Relaxed crystal structures

HfIrAl5 (P4/mmm), relaxed in r2SCAN:
{"group": "P4/mmm", "cell": {"a": 4.188, "c": 6.714}, "sites": [["Hf", "1a", 0, 0, 0], ["Ir", "1b", 0, 0, 0.5], ["Al", "1c", 0.5, 0.5, 0], ["Al", "4i", 0, 0.5, 0.2966]]}

Hf4AlP (I422), relaxed in r2SCAN:
{"group": "I422", "cell": {"a": 6.593, "c": 5.183}, "sites": [["Hf", "8j", 0.1552, 0.6552, 0.25], ["Al", "2a", 0, 0, 0], ["P", "2b", 0, 0, 0.5]]}

Hf2TiC3 (P-3m1), relaxed in r2SCAN:
{"group": "P-3m1", "cell": {"a": 3.219, "c": 7.855}, "sites": [["Hf", "2d", "1/3", "2/3", 0.3278], ["Ti", "1a", 0, 0, 0], ["C", "1b", 0, 0, 0.5], ["C", "2d", "1/3", "2/3", 0.8433]]}

HfC (Fm-3m), relaxed in r2SCAN:
{"group": "Fm-3m", "cell": {"a": 4.641}, "sites": [["Hf", "4a", 0, 0, 0], ["C", "4b", 0.5, 0.5, 0.5]]}

Hf2ZrC2 (R-3m), relaxed in r2SCAN:
{"group": "R-3m", "cell": {"a": 3.308, "c": 24.05}, "sites": [["Hf", "6c", 0, 0, 0.2256], ["Zr", "3a", 0, 0, 0], ["C", "6c", 0, 0, 0.3925]]}

Hf2ZrC2 (C2/m), relaxed in r2SCAN:
{"group": "C2/m", "cell": {"a": 5.737, "b": 9.852, "c": 5.737, "beta": 110.43}, "sites": [["Zr", "4i", 0.2387, 0, 0.2463], ["Hf", "8j", 0.2553, 0.3394, 0.2336], ["C", "2b", 0, 0.5, 0], ["C", "4g", 0, 0.1679, 0], ["C", "2c", 0, 0, 0.5]]}

Hf4AlP (P4/mcc), relaxed in r2SCAN:
{"group": "P4/mcc", "cell": {"a": 6.553, "c": 5.264}, "sites": [["Hf", "8m", 0.1632, 0.6477, 0], ["Al", "2a", 0, 0, 0.25], ["P", "2c", 0.5, 0.5, 0.25]]}
